Relaxed structures: I-42d SiO2(110) on Fm-3m CaS(100)

5 cells of SiO2(110) on 8 of CaS(100), with [1-13] along [001]; the film is strained by +4.1% and −1.5% in the plane and +0.0% along its normal. The learned potential PET-MAD placed the film on the substrate, for up to three pairs of terminations. DFT then relaxed up to 6 Å on each side of the interface, with the rest of the substrate held and the rest of the film rigid, and the same atoms of each slab alone.

The interface (56 Ca, 110 O, 56 S and 55 Si atoms), relaxed in r2SCAN+rVV10:
277
Lattice="8.0386 8.0386 0 -8.0386 8.0386 0 0 0 50.4" pbc="T T F"
S -2.006 2.008 6.691
S -6.026 6.027 6.691
S -2.006 6.027 6.691
S 2.013 6.027 6.691
S -6.026 10.046 6.691
S -2.007 10.046 6.691
S 2.013 10.046 6.691
S -2.006 14.066 6.691
Ca -4.016 4.017 6.772
Ca 0.003 4.017 6.772
Ca -8.035 8.036 6.772
Ca -4.016 8.036 6.772
Ca 0.003 8.036 6.772
Ca 4.023 8.036 6.772
Ca -4.016 12.055 6.772
Ca 0.003 12.055 6.772
Ca -2.007 2.009 9.531
Ca -6.027 6.028 9.531
Ca -2.007 6.028 9.531
Ca 2.012 6.028 9.531
Ca -6.027 10.047 9.531
Ca -2.007 10.047 9.531
Ca 2.012 10.047 9.531
Ca -2.007 14.067 9.531
S 0.001 -0.001 9.566
S -4.019 4.019 9.566
S 0 4.019 9.566
S 4.02 4.019 9.566
S -4.019 8.038 9.566
S 0 8.038 9.566
S 4.02 8.038 9.566
S 0.001 12.057 9.566
Ca 0 0 12.389
S -2.01 2.01 12.389
S 2.01 2.01 12.389
Ca -4.019 4.019 12.389
Ca 0 4.019 12.389
Ca 4.019 4.019 12.389
S -6.029 6.029 12.389
S -2.01 6.029 12.389
S 2.01 6.029 12.389
S 6.029 6.029 12.389
Ca -4.019 8.039 12.389
Ca 0 8.039 12.389
Ca 4.019 8.039 12.389
S -2.01 10.048 12.389
S 2.01 10.048 12.389
Ca 0 12.058 12.389
S 0 0 15.231
Ca -2.01 2.01 15.231
Ca 2.01 2.01 15.231
S -4.019 4.019 15.231
S 0 4.019 15.231
S 4.019 4.019 15.231
Ca -6.029 6.029 15.231
Ca -2.01 6.029 15.231
Ca 2.01 6.029 15.231
Ca 6.029 6.029 15.231
S -4.019 8.039 15.231
S 0 8.039 15.231
S 4.019 8.039 15.231
Ca -2.01 10.048 15.231
Ca 2.01 10.048 15.231
S 0 12.058 15.231
Ca 0 0 18.073
S -2.01 2.01 18.073
S 2.01 2.01 18.073
Ca -4.019 4.019 18.073
Ca 0 4.019 18.073
Ca 4.019 4.019 18.073
S -6.029 6.029 18.073
S -2.01 6.029 18.073
S 2.01 6.029 18.073
S 6.029 6.029 18.073
Ca -4.019 8.039 18.073
Ca 0 8.039 18.073
Ca 4.019 8.039 18.073
S -2.01 10.048 18.073
S 2.01 10.048 18.073
Ca 0 12.058 18.073
S 4.004 8.002 20.847
S -0.013 0.031 20.874
Ca -2.037 2.079 20.878
Ca 1.969 5.998 20.898
Ca -6.01 6.12 20.907
Ca -2.026 6.076 20.88
S 0.011 8.01 20.898
S -4.005 8.05 20.878
Ca -1.979 9.97 20.911
Ca 1.996 9.956 20.909
Ca -5.993 10.058 20.896
S -3.973 12.053 20.884
Ca -1.969 14.042 20.853
S -0.033 4.072 20.952
S 0.071 12.017 21.009
S 3.907 12.067 21.022
S 2.036 2.039 23.585
S -2.067 2.167 23.618
Ca 4.282 7.87 23.584
S -1.893 14.05 23.575
Ca -0.145 0.273 23.66
S -2.655 6.143 23.652
Ca -3.869 12.033 23.724
Ca -0.045 12.182 23.797
Ca -0.1 3.969 23.919
Ca 3.892 11.906 23.945
S 2.015 5.726 24.026
S 2.144 9.684 24.036
S -1.947 10.089 24.024
S 1.701 14.324 24.127
Ca -4.196 8.27 24.662
Ca 0.422 7.504 25.538
O -0.695 5.453 25.748
Si -2.208 5.879 25.685
O 4.472 8.374 25.656
O 3.766 4.051 25.908
Si 3.197 9.231 25.915
Si 2.29 4.538 25.956
Si -1.207 10.422 26.022
Si -6.627 7.209 26.154
O -7.333 8.741 26.202
O 0.086 9.567 26.16
O -0.92 12.046 26.223
O 1.195 3.336 26.291
O -3.297 4.828 26.315
O -2.451 7.394 26.325
O 3.415 10.737 26.497
O -5.13 7.308 26.567
O 0.205 14.381 26.788
O 1.808 5.759 26.938
O 2.283 8.297 26.939
O -2.302 9.884 27.106
Si 1.093 1.972 27.195
Si 4.309 11.729 27.405
Si -0.431 13.052 27.424
Si -2.215 8.35 27.636
Si 2.57 6.914 27.767
O -2.435 3 28.031
O -5.587 9.639 27.987
O 4.045 6.413 28.057
O -0.786 7.751 28.153
O 0.769 12.323 28.212
O -0.015 2.225 28.356
O -1.612 13.447 28.444
O 3.391 12.25 28.608
O -3.327 8.355 28.789
Si -1.263 2.891 29.136
O 1.709 7.117 29.11
Si 5.171 6.12 29.166
Si -4.588 9.312 29.215
Si 1.955 12.565 29.273
Si 0.261 7.768 29.392
O -0.965 4.38 29.732
O -5.979 6.039 29.803
O 5.461 7.578 29.778
O 0.447 9.312 29.788
O -4.205 10.77 29.793
O -1.747 1.953 30.371
O 4.638 5.165 30.361
O -5.197 8.435 30.432
O 1.607 11.598 30.512
O -0.332 6.859 30.571
Si -0.458 5.303 30.975
Si -5.282 6.911 30.975
Si 5.973 8.519 30.975
Si 1.149 10.126 30.975
Si -3.674 11.734 30.975
O 0.898 4.588 31.483
O -3.925 6.196 31.483
O 7.329 7.804 31.483
O 2.506 9.412 31.483
O -2.318 11.019 31.483
O 3.31 3.786 32.194
O -1.513 5.394 32.194
O -6.336 7.001 32.194
O 4.918 8.609 32.194
O 0.095 10.217 32.194
Si 1.953 4.5 32.701
Si -2.87 6.108 32.701
Si -7.693 7.715 32.701
Si 3.561 9.323 32.701
Si -1.262 10.931 32.701
O 0.578 1.189 33.216
O 2.186 6.013 33.216
O -2.637 7.62 33.216
O 3.794 10.836 33.216
O -1.029 12.443 33.216
O 1.385 3.6 33.913
O -3.438 5.207 33.913
O 2.992 8.423 33.913
O -1.831 10.03 33.913
O -0.223 14.854 33.913
Si 1.149 2.088 34.429
Si -3.674 3.696 34.429
Si 2.757 6.911 34.429
Si -2.066 8.519 34.429
Si -0.458 13.342 34.429
O -2.318 2.981 34.936
O 4.113 6.196 34.936
O -0.71 7.804 34.936
O -5.533 9.412 34.936
O 0.898 12.627 34.936
O 0.095 2.178 35.648
O 1.702 7.001 35.648
O -3.121 8.609 35.648
O 3.31 11.825 35.648
O -1.513 13.432 35.648
Si -1.262 2.892 36.154
Si 5.169 6.108 36.154
Si 0.345 7.715 36.154
Si -4.478 9.323 36.154
Si 1.953 12.539 36.154
O -1.029 4.405 36.67
O -5.853 6.013 36.67
O 5.401 7.62 36.67
O 0.578 9.228 36.67
O -4.245 10.836 36.67
O -1.831 1.992 37.367
O 4.6 5.207 37.367
O -0.223 6.815 37.367
O -5.046 8.423 37.367
O 1.385 11.638 37.367
Si -0.458 5.303 37.882
Si -5.282 6.911 37.882
Si 5.973 8.519 37.882
Si 1.149 10.126 37.882
Si -3.674 11.734 37.882
O 0.898 4.588 38.39
O -3.925 6.196 38.39
O 7.329 7.804 38.39
O 2.506 9.412 38.39
O -2.318 11.019 38.39
O 3.306 3.767 39.103
O -1.517 5.375 39.103
O -6.34 6.982 39.103
O 4.914 8.59 39.103
O 0.091 10.198 39.103
Si 1.949 4.481 39.609
Si -2.874 6.088 39.609
Si -7.697 7.696 39.609
Si 3.557 9.304 39.609
Si -1.266 10.911 39.609
O 0.606 1.147 40.163
O 2.214 5.97 40.163
O -2.609 7.578 40.163
O 3.822 10.793 40.163
O -1.001 12.401 40.163
O 1.346 3.582 40.805
O -3.478 5.189 40.805
O 2.953 8.405 40.805
O -1.87 10.012 40.805
O -0.262 14.836 40.805
Si 1.113 2.086 41.367
Si 2.721 6.909 41.367
Si -2.102 8.516 41.367
Si 4.329 11.732 41.367
Si -0.494 13.34 41.367
O -2.353 3.039 41.948
O 4.078 6.255 41.948
O -0.746 7.862 41.948
O -5.569 9.47 41.948
O 0.862 12.685 41.948
O 0.002 2.223 42.532
O 1.61 7.046 42.532
O -3.213 8.654 42.532
O 3.217 11.87 42.532
O -1.606 13.477 42.532
Si -1.066 3.38 42.85
Si 5.364 6.595 42.85
Si 0.541 8.203 42.85
Si -4.282 9.81 42.85
Si 2.149 13.026 42.85
O -0.891 4.608 43.709
O -5.714 6.216 43.709
O 5.54 7.824 43.709
O 0.717 9.431 43.709
O -4.107 11.039 43.709

The strained slab of I-42d SiO2(110) alone (110 O and 55 Si atoms), relaxed in r2SCAN+rVV10:
165
Lattice="8.0386 8.0386 0 -8.0386 8.0386 0 0 0 33.6" pbc="T T F"
O 2.524 9.119 7.027
O -5.426 6.846 7.942
Si 2.552 9.515 8.492
O -4.085 11.761 8.765
Si 2.572 4.298 8.998
O -7.121 8.844 8.999
O 0.998 10.149 8.999
O -0.905 12.143 9.035
O 2.113 5.826 9.124
Si -4.3 6.555 9.136
Si -6.54 7.34 9.073
O -2.994 7.505 9.122
Si -0.448 10.638 9.089
O 3.534 10.698 9.062
O 0.17 14.485 9.247
O 1.257 3.416 9.285
O -1.654 9.677 9.327
O -3.734 5.083 9.368
O 2.783 8.374 9.665
Si 1.066 2.011 10.074
Si 4.147 11.691 10.125
Si -0.433 13.286 10.114
Si 2.604 6.918 10.236
Si -2.19 8.398 10.184
O -5.419 7.033 10.269
O -2.487 3.139 10.732
O 3.943 6.26 10.844
O -0.89 7.713 10.836
O -5.655 9.655 10.878
O 0.719 12.521 10.935
O -0.139 2.184 11.123
O -1.599 13.692 11.121
O -3.152 8.864 11.373
O 3.216 11.923 11.434
O 1.534 6.96 11.451
Si -1.375 2.922 11.875
Si 5.119 6.152 11.919
Si 0.233 7.71 12.008
Si -4.546 9.394 11.983
Si 1.884 12.546 12.052
O -1 4.374 12.505
O 5.374 7.611 12.538
O 0.527 9.232 12.505
O -5.976 5.99 12.613
O -4.318 10.868 12.563
O -1.83 1.961 13.107
O 4.729 5.151 13.127
O -5.017 8.39 13.152
O -0.281 6.834 13.259
O 1.401 11.631 13.276
Si -0.472 5.304 13.731
Si -5.295 6.911 13.731
Si 5.959 8.519 13.731
Si 1.135 10.127 13.731
Si -3.688 11.734 13.731
O 0.884 4.589 14.238
O -3.939 6.197 14.238
O 7.315 7.804 14.238
O 2.492 9.412 14.238
O -2.332 11.02 14.238
O 3.296 3.786 14.95
O -1.527 5.394 14.95
O -6.35 7.002 14.95
O 4.904 8.61 14.95
O 0.081 10.217 14.95
Si 1.939 4.5 15.456
Si -2.884 6.108 15.456
Si -7.707 7.716 15.456
Si 3.547 9.324 15.456
Si -1.276 10.931 15.456
O 0.564 1.19 15.972
O 2.172 6.013 15.972
O -2.651 7.621 15.972
O 3.78 10.836 15.972
O -1.043 12.444 15.972
O 1.371 3.6 16.669
O -3.452 5.208 16.669
O 2.979 8.423 16.669
O -1.844 10.031 16.669
O -0.237 14.854 16.669
Si 1.135 2.088 17.184
Si -3.688 3.696 17.184
Si 2.743 6.911 17.184
Si -2.08 8.519 17.184
Si -0.472 13.342 17.184
O -2.331 2.981 17.691
O 4.099 6.197 17.691
O -0.724 7.804 17.691
O -5.547 9.412 17.691
O 0.884 12.627 17.691
O 0.081 2.179 18.403
O 1.689 7.002 18.403
O -3.135 8.61 18.403
O 3.296 11.825 18.403
O -1.527 13.433 18.403
Si -1.276 2.893 18.91
Si 5.155 6.108 18.91
Si 0.332 7.716 18.91
Si -4.492 9.324 18.91
Si 1.939 12.539 18.91
O -1.043 4.405 19.425
O -5.866 6.013 19.425
O 5.388 7.621 19.425
O 0.564 9.228 19.425
O -4.259 10.836 19.425
O -1.844 1.992 20.122
O 4.586 5.208 20.122
O -0.237 6.816 20.122
O -5.06 8.423 20.122
O 1.371 11.639 20.122
Si -0.472 5.304 20.638
Si -5.295 6.911 20.638
Si 5.959 8.519 20.638
Si 1.135 10.127 20.638
Si -3.688 11.734 20.638
O 0.884 4.589 21.145
O -3.939 6.197 21.145
O 7.315 7.804 21.145
O 2.492 9.412 21.145
O -2.332 11.02 21.145
O 3.293 3.767 21.858
O -1.53 5.375 21.858
O -6.354 6.983 21.858
O 4.9 8.591 21.858
O 0.077 10.198 21.858
Si 1.935 4.481 22.365
Si -2.888 6.089 22.365
Si 3.543 9.304 22.365
Si -1.28 10.912 22.365
Si 0.328 15.735 22.365
O 0.592 1.147 22.918
O 2.2 5.971 22.918
O -2.623 7.578 22.918
O 3.808 10.794 22.918
O -1.015 12.401 22.918
O 1.332 3.582 23.56
O -3.491 5.19 23.56
O 2.94 8.405 23.56
O -1.884 10.013 23.56
O -0.276 14.836 23.56
Si 1.099 2.086 24.122
Si 2.707 6.909 24.122
Si -2.116 8.517 24.122
Si 4.315 11.732 24.122
Si -0.508 13.34 24.122
O -2.367 3.04 24.704
O 4.064 6.255 24.704
O -0.759 7.863 24.704
O -5.582 9.47 24.704
O 0.848 12.686 24.704
O -0.012 2.224 25.288
O 1.596 7.047 25.288
O -3.227 8.655 25.288
O 3.204 11.87 25.288
O -1.62 13.478 25.288
Si -1.08 3.38 25.605
Si 5.351 6.596 25.605
Si 0.528 8.203 25.605
Si -4.296 9.811 25.605
Si 2.135 13.026 25.605
O -0.905 4.609 26.465
O -5.728 6.216 26.465
O 5.526 7.824 26.465
O 0.703 9.432 26.465
O -4.12 11.04 26.465
